Relaxed point defects in Sc3Ga5O12 (Ia-3d)

Each is one defect in a periodic cell, named by the atoms that it adds and removes. Nearby atoms may have rearranged, and its site needn't be the most stable one. Unless it was free, the lattice is the bulk crystal's, which may come from another functional.

O in place of one Ga atom (Ga19O49Sc12, charge -1), loosely relaxed in r2SCAN:
80
Lattice="5.9749 5.9749 -5.9749 5.9749 5.9749 5.9749 5.9749 -5.9749 -5.9749" pbc="T T T"
Ga 11.978 0.03 -11.896
O 11.579 0.784 -10.166
Ga 10.46 0.014 -8.948
O 13.173 2.259 -8.728
O 9.283 1.187 -8.179
Ga 11.985 2.931 -7.507
O 8.217 3.319 -7.119
O 7.681 -0.344 -6.753
O 12.762 4.158 -6.416
O 6.709 -4.155 -6.297
O 11.265 1.818 -6.257
Ga 8.907 -1.507 -6.017
Sc 8.956 1.507 -6.006
Sc 14.92 4.511 -5.958
Ga 11.932 5.913 -5.976
Ga 8.956 4.504 -5.916
O 6.635 1.766 -5.759
O 10.074 -0.28 -5.325
O 13.744 6.289 -5.264
O 7.896 5.808 -5.161
O 8.373 -2.803 -4.822
O 14.199 2.683 -4.796
O 9.665 3.25 -4.812
Sc 5.958 -3.063 -4.483
Ga 5.981 2.938 -4.504
Sc 11.964 3.043 -4.502
O 11.842 5.042 -4.257
O 6.285 -0.749 -4.167
O 12.199 0.63 -4.152
O 8.644 1.197 -3.747
O 15.215 4.821 -3.721
O 4.793 2.241 -3.312
O 7.145 3.659 -3.31
O 13.12 8.226 -3.264
Sc 13.315 5.851 -3.103
O 10.698 6.71 -3.092
O 9.351 7.163 -3.083
Sc 4.475 -0.069 -3.013
Ga 7.45 0.045 -2.995
Sc 10.454 0.048 -2.976
Ga 8.974 3 -2.976
Ga 14.926 8.933 -2.98
Ga 8.978 -2.886 -2.95
Sc 7.645 5.848 -2.84
O 4.813 -2.323 -2.72
O 10.764 2.237 -2.698
O 13.153 3.65 -2.665
O 8.699 -1.098 -2.32
O 2.696 1.175 -2.293
O 9.148 4.707 -2.13
O 6.22 0.7 -1.821
O 5.718 5.248 -1.832
O 11.447 6.877 -1.812
Sc 5.995 2.955 -1.506
Ga 11.923 2.988 -1.511
Sc 11.967 9.055 -1.493
O 8.168 2.576 -1.195
O 3.719 3.308 -1.232
O 9.663 8.824 -1.08
O 4.15 -0.334 -0.772
O 10.148 0.282 -0.706
O 7.765 6.278 -0.649
O 11.221 4.129 -0.278
Sc 3 1.499 -0.193
Sc 8.949 4.465 -0.099
Ga 8.971 1.482 0.011
Ga 5.945 5.945 0.006
Ga 11.899 5.922 0.006
Ga 8.986 7.487 -0.026
O 5.175 1.755 0.294
O 6.645 4.1 0.274
O 11.316 10.173 0.329
O 10.121 6.254 0.723
O 9.645 2.715 1.159
Ga 5.94 2.906 1.5
O 8.681 4.784 2.322
O 4.831 3.739 2.707
Ga 8.977 8.965 2.946
Ga 7.463 5.954 2.981
O 6.29 5.291 4.213

O in place of one Ga atom (Ga19O49Sc12, charge -3), loosely relaxed in r2SCAN:
80
Lattice="5.9749 5.9749 -5.9749 5.9749 5.9749 5.9749 5.9749 -5.9749 -5.9749" pbc="T T T"
O 11.568 0.81 -10.174
Ga 8.982 -2.949 -8.971
Ga 10.451 0.014 -8.954
O 13.285 2.145 -8.647
O 9.24 1.163 -8.216
Ga 12.03 2.866 -7.503
O 8.226 3.238 -7.168
O 7.803 -0.314 -6.606
O 12.7 4.115 -6.354
O 6.736 -4.157 -6.279
O 11.257 1.785 -6.262
Ga 5.99 0.009 -5.953
Sc 8.962 1.469 -5.986
Ga 8.934 4.45 -5.969
Ga 11.904 5.902 -5.967
Ga 8.97 -1.511 -5.934
Sc 14.949 4.482 -5.927
Ga 17.897 5.978 -5.95
O 6.765 1.823 -5.559
O 7.668 5.532 -5.268
O 13.728 6.234 -5.269
O 10.133 -0.286 -5.244
O 8.283 -2.729 -4.759
O 14.197 2.687 -4.777
O 9.66 3.24 -4.815
Sc 6.009 -3.049 -4.484
Ga 5.984 3.044 -4.46
Sc 11.943 3.11 -4.485
O 12.251 0.673 -4.153
O 11.703 5.125 -4.221
O 9.225 6.687 -4.189
O 6.29 -0.73 -4.145
O 15.302 4.774 -3.758
O 8.719 1.179 -3.655
O 10.092 7.593 -3.481
O 4.817 2.279 -3.271
O 13.077 8.239 -3.327
O 7.17 3.693 -3.246
Sc 4.506 -0.016 -3
Ga 7.485 0.026 -2.984
Sc 10.511 0.028 -2.953
Ga 9.006 3.016 -2.96
Sc 13.105 5.976 -2.987
Ga 14.923 8.915 -3.002
Ga 9.018 -2.896 -2.923
Sc 7.721 5.842 -2.937
O 4.874 -2.408 -2.742
O 10.806 2.289 -2.683
O 13.157 3.722 -2.652
O 2.722 1.197 -2.306
O 8.665 -1.145 -2.239
O 9.214 4.744 -2.122
O 6.242 0.664 -1.827
O 5.698 5.259 -1.819
O 11.778 6.773 -1.683
Sc 6.001 2.987 -1.467
Ga 11.964 3.011 -1.483
Sc 11.967 8.81 -1.487
O 8.191 2.624 -1.173
O 3.697 3.298 -1.172
O 9.663 8.721 -1.088
O 4.132 -0.379 -0.806
O 10.123 0.31 -0.702
O 7.8 6.226 -0.623
O 11.267 4.131 -0.226
Sc 2.982 1.47 -0.108
Sc 8.998 4.46 -0.091
Ga 8.913 1.471 0.034
Ga 5.974 5.93 0.025
Ga 8.975 7.459 0.029
O 5.251 1.772 0.153
O 6.59 4.087 0.323
O 11.22 10.127 0.285
O 10.158 6.272 0.758
O 9.622 2.714 1.15
Ga 5.772 2.873 1.53
O 8.724 4.785 2.354
O 4.87 3.903 2.766
Ga 7.49 5.963 2.992
O 6.295 5.371 4.208

O in place of one Ga atom (Ga19O49Sc12, charge +2, atomic moments summing to 0.9 μB), loosely relaxed in r2SCAN:
80
Lattice="5.9749 5.9749 -5.9749 5.9749 5.9749 5.9749 5.9749 -5.9749 -5.9749" pbc="T T T"
O 11.658 0.789 -10.105
Ga 10.419 0.012 -8.969
Ga 8.969 2.995 -8.9
O 13.22 2.285 -8.651
O 9.213 1.166 -8.224
Ga 11.983 3.021 -7.472
O 8.241 3.299 -7.108
O 7.8 -0.309 -6.652
O 11.311 1.726 -6.363
O 6.643 -4.061 -6.316
O 12.52 4.199 -6.156
Sc 8.974 1.463 -6.053
Ga 8.969 -1.51 -5.923
Ga 5.999 0.037 -5.922
Ga 8.937 4.532 -5.948
Sc 14.976 4.49 -5.947
O 6.77 1.825 -5.609
O 10.215 -0.343 -5.28
O 7.79 5.821 -5.292
O 13.575 6.275 -5.154
O 14.233 2.674 -4.872
O 9.83 3.335 -4.878
O 8.364 -2.829 -4.777
Sc 6.008 -2.957 -4.504
Sc 12.037 2.781 -4.548
Ga 6.083 3.083 -4.473
O 12.36 0.668 -4.281
O 6.324 -0.768 -4.166
O 11.378 5.696 -3.995
O 8.709 1.118 -3.806
O 15.24 4.837 -3.796
O 9.411 6.94 -3.601
O 7.4 3.843 -3.393
O 4.871 2.409 -3.276
O 13.121 8.3 -3.258
Ga 9.064 2.873 -3.229
Sc 10.489 -0.049 -3.072
Ga 14.916 3.078 -3.068
O 10.299 5.949 -3.12
Sc 7.382 6.034 -3.072
Sc 4.505 0.03 -2.983
Ga 7.482 0.025 -2.987
Ga 9.007 -2.919 -2.941
Sc 13.31 6.069 -2.914
O 10.86 2.172 -2.811
O 13.032 3.8 -2.827
O 4.831 -2.293 -2.72
O 2.71 1.269 -2.336
O 8.685 -1.133 -2.244
O 6.213 0.688 -1.852
O 5.707 5.219 -1.89
O 11.726 6.818 -1.68
Ga 11.877 3.082 -1.561
Sc 5.839 3.026 -1.498
Sc 11.958 8.97 -1.482
O 8.971 3.387 -1.392
O 7.936 2.291 -1.279
O 3.638 3.354 -1.248
O 9.724 8.729 -1.168
O 7.971 6.155 -0.879
O 4.102 -0.24 -0.763
O 10.066 0.311 -0.596
O 11.195 4.244 -0.306
Sc 2.952 1.537 -0.199
Ga 6.057 5.91 -0.083
Ga 9.011 7.457 -0.083
Ga 5.886 0.059 -0.046
Ga 11.914 0.086 -0.023
Ga 8.862 1.447 0.149
O 5.182 1.9 0.214
O 6.79 4.131 0.273
Sc 9.038 4.586 0.3
O 11.309 10.186 0.282
O 10.157 6.336 0.831
O 9.61 2.711 1.203
Ga 5.983 2.986 1.471
O 8.707 4.823 2.389
O 4.819 3.714 2.687
Ga 7.48 6.024 3.011
O 6.219 5.371 4.139

O in place of one Ga atom (Ga19O49Sc12, charge -2, atomic moments summing to 0.9 μB), loosely relaxed in r2SCAN:
80
Lattice="5.9749 5.9749 -5.9749 5.9749 5.9749 5.9749 5.9749 -5.9749 -5.9749" pbc="T T T"
Ga 11.937 0.004 -11.928
O 11.596 0.788 -10.155
Ga 10.436 0.012 -8.956
O 13.292 2.149 -8.655
O 9.239 1.166 -8.205
Ga 12.045 2.883 -7.5
O 8.233 3.254 -7.155
O 7.774 -0.339 -6.624
O 12.726 4.129 -6.361
O 6.725 -4.145 -6.277
O 11.257 1.802 -6.262
Sc 8.959 1.467 -5.985
Ga 8.947 4.46 -5.963
Ga 11.921 5.916 -5.965
Ga 8.959 -1.529 -5.936
Sc 14.942 4.493 -5.913
O 6.741 1.813 -5.605
O 10.122 -0.29 -5.266
O 7.732 5.637 -5.293
O 13.737 6.258 -5.261
O 14.196 2.686 -4.772
O 9.659 3.25 -4.808
O 8.372 -2.805 -4.749
Sc 5.979 -3.049 -4.491
Ga 5.964 3.001 -4.466
Sc 11.939 3.118 -4.487
O 6.294 -0.742 -4.157
O 11.722 5.129 -4.229
O 12.236 0.658 -4.14
O 9.326 6.632 -4.065
O 8.696 1.182 -3.682
O 15.269 4.782 -3.748
O 10.137 7.459 -3.357
O 4.798 2.26 -3.273
O 7.149 3.691 -3.275
O 13.103 8.264 -3.314
Sc 4.502 -0.03 -3.011
Ga 7.47 0.032 -2.988
Sc 10.491 0.035 -2.961
Ga 8.985 3.011 -2.965
Ga 14.941 3.016 -2.994
Sc 13.143 5.958 -3.008
Ga 14.941 8.921 -2.994
Ga 9.006 -2.876 -2.889
Sc 7.625 5.824 -2.876
O 4.879 -2.398 -2.732
O 10.784 2.275 -2.684
O 13.137 3.714 -2.66
O 2.704 1.185 -2.286
O 8.671 -1.122 -2.249
O 9.16 4.74 -2.128
O 6.236 0.684 -1.82
O 5.692 5.26 -1.821
O 11.738 6.786 -1.735
Sc 5.988 2.971 -1.481
Ga 11.944 3.009 -1.489
Sc 11.995 8.878 -1.477
O 8.176 2.606 -1.181
O 3.693 3.292 -1.188
O 9.675 8.745 -1.085
O 4.147 -0.36 -0.793
O 10.139 0.304 -0.703
O 7.785 6.263 -0.638
O 11.239 4.138 -0.246
Sc 2.996 1.45 -0.137
Sc 8.975 4.468 -0.101
Ga 8.933 1.476 0.019
Ga 5.965 5.957 0.025
Ga 11.941 5.978 -0.004
Ga 8.976 7.475 0.024
O 5.232 1.795 0.216
O 6.643 4.124 0.29
O 11.243 10.14 0.305
O 10.149 6.273 0.748
O 9.645 2.707 1.153
Ga 5.88 2.941 1.502
O 8.725 4.786 2.348
O 4.836 3.841 2.727
Ga 7.481 5.948 2.998
O 6.286 5.302 4.202

Sc in place of one O atom (Ga20O47Sc13, charge +3), loosely relaxed in r2SCAN:
80
Lattice="5.9749 5.9749 -5.9749 5.9749 5.9749 5.9749 5.9749 -5.9749 -5.9749" pbc="T T T"
Ga 11.863 -0.007 -11.843
O 11.599 0.752 -10.089
Ga 8.938 -2.963 -8.862
Ga 10.401 0.028 -8.941
O 13.143 2.29 -8.719
O 9.279 1.207 -8.096
Ga 12.076 2.889 -7.37
O 8.126 3.316 -7.068
O 7.66 -0.288 -6.713
O 6.621 -4.189 -6.205
O 12.699 4.185 -6.244
Ga 11.625 -0.195 -6.147
Ga 8.882 -1.45 -5.993
Sc 8.644 1.53 -5.979
O 12.059 1.599 -5.954
Ga 8.987 4.483 -5.951
Ga 5.936 -0.12 -5.886
Sc 14.907 4.442 -5.88
O 6.509 1.762 -5.741
O 10.022 -0.164 -5.289
O 7.778 5.672 -5.222
O 13.779 6.279 -5.177
O 9.803 3.157 -4.963
O 8.173 -2.649 -4.836
O 14.212 2.677 -4.694
Ga 5.884 2.929 -4.465
Sc 5.895 -3.009 -4.405
Sc 12.014 3.147 -4.421
O 11.763 5.269 -4.197
O 6.106 -0.785 -4.105
O 8.517 1.153 -3.799
O 9.271 7.196 -3.737
O 15.15 4.827 -3.616
O 7.154 3.631 -3.35
O 4.749 2.211 -3.221
Ga 10.424 5.893 -3.229
O 13.1 8.276 -3.203
Ga 8.94 -2.883 -3.08
Ga 8.952 2.875 -3.125
Sc 7.451 5.926 -3.107
Ga 7.365 -0.026 -3.015
Sc 13.453 5.974 -2.979
Ga 2.959 -2.911 -2.917
Sc 10.333 -0.033 -2.856
Sc 4.373 -0.028 -2.751
O 10.781 2.133 -2.775
O 13.07 3.736 -2.621
O 4.777 -2.373 -2.475
O 9.354 4.619 -2.497
O 8.618 -1.125 -2.309
O 2.658 1.236 -2.084
O 5.714 5.2 -1.904
O 6.254 0.716 -1.791
O 11.353 6.656 -1.791
Sc 5.933 2.857 -1.582
Ga 11.902 2.885 -1.5
Sc 11.956 9.148 -1.501
O 9.699 8.902 -1.252
O 8.213 2.659 -1.192
O 3.757 3.371 -1.138
O 8.163 6.227 -1.079
Ga 9.752 7.164 -0.97
O 10.079 0.299 -0.673
O 4.178 -0.213 -0.576
O 11.171 4.117 -0.344
Sc 9.067 4.325 -0.343
Ga 6.043 0.063 0.001
Sc 2.898 1.532 0.031
Ga 8.939 1.507 0.068
O 5.443 1.951 0.277
O 11.128 10.156 0.427
O 6.894 4.527 0.467
O 10.013 6.299 0.665
Sc 7.992 6.749 0.937
O 9.615 2.78 1.222
Ga 6.096 3.143 1.492
O 4.802 3.834 2.595
O 8.642 4.971 2.552
Ga 7.211 6.145 3.19
O 6.164 5.21 4.332

Sc in place of one O atom (Ga20O47Sc13, charge +5), loosely relaxed in r2SCAN:
80
Lattice="5.9749 5.9749 -5.9749 5.9749 5.9749 5.9749 5.9749 -5.9749 -5.9749" pbc="T T T"
O 11.662 0.592 -10.165
Ga 10.413 -0.138 -9.067
Ga 9.088 2.994 -8.935
O 13.093 2.233 -8.752
O 9.313 1.144 -8.324
Ga 12.036 3.005 -7.482
O 8.69 3.419 -6.96
O 7.826 -0.207 -6.717
O 12.767 4.2 -6.264
O 6.618 -4.163 -6.202
Ga 11.847 0.009 -6.234
O 11.35 1.834 -6.204
Sc 14.921 4.608 -6.078
Ga 8.994 -1.417 -5.995
Sc 8.953 1.571 -5.93
O 6.632 1.845 -5.801
Ga 9.525 4.605 -5.488
O 7.884 5.609 -5.534
O 10.18 -0.223 -5.217
O 13.686 6.355 -5.166
O 8.222 -2.614 -4.84
O 13.883 2.129 -4.623
Ga 5.831 2.987 -4.611
Sc 5.955 -2.919 -4.538
O 9.748 3.086 -4.548
Sc 11.937 3.177 -4.546
O 11.203 5.229 -4.504
O 6.236 -0.702 -4.289
O 15.186 4.682 -3.868
O 9.169 7.122 -3.786
O 8.666 1.159 -3.599
O 4.643 2.21 -3.403
O 6.986 3.715 -3.398
Sc 4.541 -0.011 -3.116
Ga 7.414 -0.049 -3.055
O 11.536 1.636 -3.068
O 13.176 8.423 -3.142
Ga 8.891 -3.023 -3.035
Ga 8.647 2.965 -2.986
Ga 14.808 2.987 -3.004
Sc 7.414 6.011 -3.042
Ga 10.395 5.987 -3.03
Sc 10.296 -0.148 -2.948
Sc 13.514 6.128 -2.918
O 13.014 3.896 -2.81
O 4.914 -2.26 -2.739
O 9.231 4.724 -2.383
O 8.589 -1.212 -2.286
O 2.404 1.223 -2.118
O 6.238 0.743 -1.906
O 11.646 6.68 -1.943
O 5.565 5.085 -1.832
Sc 5.754 2.894 -1.673
Ga 12.028 2.843 -1.636
Ga 2.193 -0.768 -1.463
Sc 11.743 8.911 -1.539
O 3.616 3.296 -1.229
O 8.057 2.796 -1.136
O 9.563 8.68 -1.143
O 7.737 6.236 -0.943
O 4.135 -0.151 -0.822
O 10.023 0.401 -0.77
O 11.226 4.11 -0.519
Sc 9.083 4.498 -0.251
Ga 6.006 0.176 -0.079
Ga 11.952 5.947 -0.119
Ga 8.869 7.409 -0.082
Ga 11.829 0.034 -0.04
Sc 2.875 1.64 0.006
Ga 8.85 1.598 0.044
O 5.446 2.075 0.247
O 11.149 10.177 0.153
O 10.061 6.179 0.609
O 6.803 4.833 0.947
O 9.629 2.851 1.136
Ga 6.094 3.204 1.541
Sc 7.25 6.376 2.388
O 4.716 3.663 2.707
O 8.727 4.934 2.728
O 6.316 5.264 4.061

Sc in place of one O atom (Ga20O47Sc13, charge -1, atomic moments summing to 1.6 μB), loosely relaxed in r2SCAN:
80
Lattice="5.9749 5.9749 -5.9749 5.9749 5.9749 5.9749 5.9749 -5.9749 -5.9749" pbc="T T T"
O 11.714 0.691 -10.103
Ga 10.475 0.017 -8.919
Ga 14.855 2.927 -8.905
O 13.045 2.265 -8.596
O 9.162 1.207 -8.45
Ga 11.792 2.975 -7.452
O 8.265 3.323 -7.109
O 7.861 -0.333 -6.691
O 10.663 1.871 -6.551
O 12.66 4.201 -6.39
O 6.73 -4.232 -6.262
Sc 8.681 1.503 -6.284
Ga 9.114 4.435 -5.908
Sc 15.044 4.476 -5.946
Ga 6.075 5.894 -5.915
Ga 9.005 -1.506 -5.846
O 6.595 1.787 -5.725
O 13.79 6.266 -5.306
O 7.879 5.622 -5.226
O 10.205 -0.589 -4.865
O 8.221 -2.773 -4.766
O 14.318 2.718 -4.768
O 10.011 3.44 -4.633
Sc 6.004 -2.979 -4.475
Sc 10.853 1.339 -4.503
Sc 12.368 3.546 -4.496
Ga 6.007 2.941 -4.441
O 6.34 -0.757 -4.217
O 11.71 5.527 -4.209
O 8.598 1.31 -3.987
O 15.244 4.802 -3.656
O 9.206 7.101 -3.642
O 7.21 3.726 -3.302
O 13.114 8.309 -3.281
O 4.814 2.276 -3.24
Ga 7.536 0.06 -3.103
Sc 4.385 0.007 -2.998
Ga 8.987 2.962 -2.98
Sc 7.489 5.94 -3.04
Ga 10.46 5.972 -2.961
Sc 13.457 6.067 -3.045
Ga 3.025 3.012 -2.915
O 4.759 -2.201 -2.758
Sc 10.54 -0.442 -2.575
O 13.116 3.772 -2.6
O 10.622 1.99 -2.464
O 8.606 -1.17 -2.261
O 2.674 1.189 -2.277
O 9.445 4.654 -2.234
O 6.314 0.744 -1.905
O 5.72 5.23 -1.802
O 11.692 6.642 -1.794
Ga 11.936 2.849 -1.529
Sc 6.025 2.989 -1.491
Sc 11.921 8.956 -1.462
O 8.227 2.605 -1.228
O 3.694 3.304 -1.126
O 9.646 8.675 -1.134
O 8.066 6.179 -0.953
O 4.197 -0.273 -0.736
O 10.198 0.213 -0.536
O 11.301 4.084 -0.297
Ga 6.029 0.099 -0.111
Sc 2.971 1.474 -0.067
Sc 9.084 4.437 -0.059
Ga 9.004 1.488 -0.02
Ga 6.345 5.937 -0.049
Ga 11.962 5.901 -0.017
Ga 8.979 7.44 0.021
O 5.274 1.867 0.237
O 6.848 4.071 0.242
O 11.256 10.106 0.383
O 10.167 6.234 0.734
O 9.687 2.725 1.138
Ga 5.967 3.036 1.475
O 8.595 4.905 2.27
O 4.782 3.481 2.787
Ga 7.221 6.193 2.782
Ga 8.908 3.109 2.928
O 6.38 5.111 4.261

Sc in place of one O atom (Ga20O47Sc13, charge +4, atomic moments summing to 0.7 μB), loosely relaxed in r2SCAN:
80
Lattice="5.9749 5.9749 -5.9749 5.9749 5.9749 5.9749 5.9749 -5.9749 -5.9749" pbc="T T T"
O 11.612 0.881 -10.22
Ga 10.437 0.115 -9.033
O 13.14 2.273 -8.625
O 10.759 3.542 -8.389
O 9.168 1.191 -8.254
Ga 12.115 2.909 -7.271
O 8.132 3.258 -7.004
O 6.957 -4.626 -6.802
O 7.619 -0.365 -6.756
Ga 11.702 -0.107 -6.23
O 12.636 4.23 -6.125
Ga 8.896 -1.511 -5.959
Sc 8.635 1.469 -5.974
Ga 8.981 4.499 -5.95
Sc 14.941 4.459 -5.997
Ga 5.927 -0.201 -5.89
Ga 5.896 5.89 -5.881
O 12.104 1.657 -5.776
O 9.986 -0.046 -5.664
O 6.561 1.699 -5.606
O 7.751 5.622 -5.163
O 13.792 6.299 -5.176
O 7.949 -2.728 -4.909
O 9.758 3.19 -4.921
Ga 6.002 2.981 -4.419
Sc 11.77 3.28 -4.417
Sc 5.792 -2.922 -4.243
O 6.129 -0.773 -4.068
O 11.678 5.413 -4.111
O 8.599 1.11 -3.755
O 9.265 7.231 -3.761
O 15.236 4.832 -3.699
O 7.229 3.655 -3.271
O 4.875 2.258 -3.196
O 12.903 8.315 -3.165
Ga 8.867 -2.867 -3.126
Ga 8.983 2.871 -3.055
Ga 7.362 0.017 -2.972
Ga 3.096 3.062 -3.047
Sc 7.521 5.946 -3.049
Sc 13.512 5.893 -3.04
Ga 10.427 6.056 -3.008
Sc 4.403 -0.021 -2.884
Ga 14.821 9.009 -2.878
Sc 10.282 -0.056 -2.819
O 10.839 2.12 -2.789
O 13.132 3.659 -2.835
O 9.394 4.653 -2.457
O 8.536 -1.128 -2.199
O 5.736 5.292 -1.985
O 6.226 0.721 -1.756
Ga 12.065 2.823 -1.557
Sc 5.973 2.842 -1.545
O 11.198 6.718 -1.491
O 9.878 8.954 -1.478
Sc 12.002 8.916 -1.367
O 8.233 2.663 -1.168
O 3.642 3.225 -1.149
O 8.174 6.27 -0.955
O 4.077 -0.134 -0.651
O 10.123 0.349 -0.661
Ga 9.587 7.438 -0.535
Sc 9.114 4.388 -0.361
O 11.292 3.917 -0.31
Ga 6.022 0.131 0.055
Sc 3.02 1.547 0.143
Ga 8.965 1.552 0.117
O 5.425 1.987 0.307
O 11.185 10.126 0.436
O 6.87 4.612 0.55
O 9.971 6.063 0.817
O 8.7 8.533 0.866
Sc 7.928 6.627 1.229
O 9.544 2.872 1.273
Ga 5.96 3.257 1.54
O 4.391 4.068 2.051
O 8.55 4.894 2.821
O 8.664 7.229 3.137
Ga 7.308 6.058 3.651
O 5.951 4.98 4.158

Sc in place of one O atom (Ga20O47Sc13, charge +2, atomic moments summing to 0.8 μB), loosely relaxed in r2SCAN:
80
Lattice="5.9749 5.9749 -5.9749 5.9749 5.9749 5.9749 5.9749 -5.9749 -5.9749" pbc="T T T"
Ga 11.875 -0.034 -11.792
O 11.607 0.813 -10.082
Ga 10.434 0.015 -8.937
O 13.163 2.334 -8.696
O 9.268 1.206 -8.173
Ga 12.062 2.964 -7.387
O 8.186 3.263 -7.092
O 7.621 -0.296 -6.806
O 6.692 -4.249 -6.298
O 12.691 4.222 -6.19
Ga 8.858 -1.462 -6.069
Ga 11.706 -0.148 -6.043
Sc 8.692 1.507 -5.992
O 11.805 1.765 -5.979
Ga 8.92 4.504 -5.96
Sc 14.955 4.47 -5.925
O 6.56 1.787 -5.699
O 9.976 -0.17 -5.382
O 7.764 5.672 -5.156
O 13.795 6.304 -5.196
O 8.165 -2.642 -4.87
O 9.714 3.218 -4.916
Sc 11.816 3.207 -4.473
Sc 5.927 -2.984 -4.441
Ga 5.915 2.956 -4.438
O 6.181 -0.791 -4.155
O 11.703 5.362 -4.108
O 8.549 1.156 -3.806
O 9.271 7.249 -3.765
O 15.165 4.811 -3.619
O 7.139 3.647 -3.284
O 4.806 2.187 -3.208
O 13.046 8.193 -3.193
Ga 8.975 -2.863 -3.109
Ga 8.926 2.906 -3.103
Ga 10.405 6.023 -3.059
Ga 7.372 -0.004 -3.021
Ga 3.018 2.95 -3.006
Sc 13.505 5.938 -3.049
Sc 7.481 6.023 -3.022
Ga 2.959 -2.931 -2.94
Sc 10.323 -0.007 -2.923
Sc 4.375 -0.057 -2.826
O 10.757 2.172 -2.809
O 13.112 3.609 -2.802
O 4.788 -2.317 -2.546
O 9.298 4.69 -2.48
O 8.62 -1.111 -2.318
O 2.695 1.189 -2.18
O 6.247 0.695 -1.787
O 5.728 5.277 -1.85
Ga 11.964 2.852 -1.572
O 11.186 6.77 -1.578
Sc 5.989 2.893 -1.534
Sc 11.983 9.01 -1.52
O 8.283 2.605 -1.254
O 9.8 8.994 -1.311
O 3.718 3.328 -1.186
O 8.151 6.315 -0.955
O 10.127 0.313 -0.708
O 4.154 -0.249 -0.606
Ga 9.606 7.419 -0.525
O 11.228 4.069 -0.404
Sc 9.076 4.36 -0.37
Ga 6.018 0.069 0.022
Sc 2.967 1.541 -0.005
Ga 8.983 1.517 0.048
Ga 11.885 5.855 0.047
O 5.359 1.897 0.276
O 6.917 4.237 0.276
O 11.059 10.204 0.581
O 10.024 6.135 0.789
O 8.552 8.478 1.036
Sc 7.919 6.526 1.14
O 9.622 2.804 1.204
Ga 6.085 3.079 1.474
O 4.813 3.886 2.512
O 8.513 4.924 2.581
Ga 7.128 6.115 3.368
O 6.214 5.049 4.477

Ga in place of one O atom (Ga21O47Sc12, charge +1), loosely relaxed in r2SCAN:
80
Lattice="5.9749 5.9749 -5.9749 5.9749 5.9749 5.9749 5.9749 -5.9749 -5.9749" pbc="T T T"
O 11.676 0.757 -10.179
Ga 10.454 0.027 -9.062
Ga 8.96 2.939 -8.933
O 13.13 2.245 -8.611
O 9.184 1.118 -8.342
Ga 11.929 2.987 -7.442
O 8.168 3.266 -7.137
O 7.726 -0.334 -6.806
O 10.746 2.044 -6.38
O 6.731 -4.178 -6.323
O 12.675 4.089 -6.15
Ga 11.587 0.139 -6.128
Ga 8.895 -1.496 -5.974
Sc 14.961 4.414 -5.961
Ga 8.889 4.487 -5.995
Ga 6.035 -0.132 -5.905
Sc 8.786 1.524 -5.941
O 6.67 1.767 -5.626
O 13.77 6.229 -5.251
O 10.003 -0.234 -5.198
O 7.781 5.719 -5.25
O 8.282 -2.766 -4.825
O 9.515 3.391 -4.684
Sc 5.967 -3.008 -4.508
Ga 6.002 2.999 -4.451
Sc 11.544 3.248 -4.529
O 6.456 -0.901 -4.203
O 11.654 5.354 -4.076
O 8.603 1.208 -3.655
O 15.246 4.759 -3.74
O 9.249 7.142 -3.667
O 13.028 8.185 -3.251
O 4.879 2.287 -3.204
O 7.117 3.759 -3.22
Sc 13.536 5.87 -3.086
Ga 8.946 -2.974 -3.018
Ga 7.432 -0.004 -2.978
Ga 3.057 2.914 -2.994
Sc 7.492 5.99 -3.038
Sc 4.459 -0.09 -2.904
Sc 10.343 -0.082 -2.871
Ga 8.884 2.963 -2.909
O 13.133 3.586 -2.896
Ga 10.412 5.973 -2.907
O 10.818 2.137 -2.805
O 4.827 -2.261 -2.713
O 8.641 -1.16 -2.25
O 9.262 4.729 -2.242
O 2.832 1.125 -2.134
O 5.693 5.384 -1.859
O 6.231 0.643 -1.798
Ga 11.998 2.911 -1.594
Sc 5.948 3.019 -1.486
O 11.26 6.798 -1.511
Sc 11.963 9.064 -1.549
O 9.765 8.879 -1.26
O 3.723 3.359 -1.191
O 8.194 2.67 -1.109
O 10.131 0.272 -0.708
O 8.219 6.323 -0.653
O 4.209 -0.366 -0.612
O 11.264 4.081 -0.375
Ga 9.71 7.375 -0.264
Ga 5.998 0.034 0.02
Sc 3.027 1.488 0.001
Ga 8.969 1.475 0.031
Sc 8.945 4.464 0.058
O 5.291 1.852 0.272
O 6.654 4.306 0.271
O 11.297 10.154 0.311
O 10.286 6.124 0.947
Ga 7.351 7.139 0.928
O 8.695 8.48 1.063
O 9.698 2.665 1.197
Ga 6.01 3.059 1.465
O 8.657 4.697 2.382
O 4.787 3.789 2.62
Ga 7.495 6.029 2.982
O 6.246 5.286 4.128
Ga 5.993 5.994 5.955
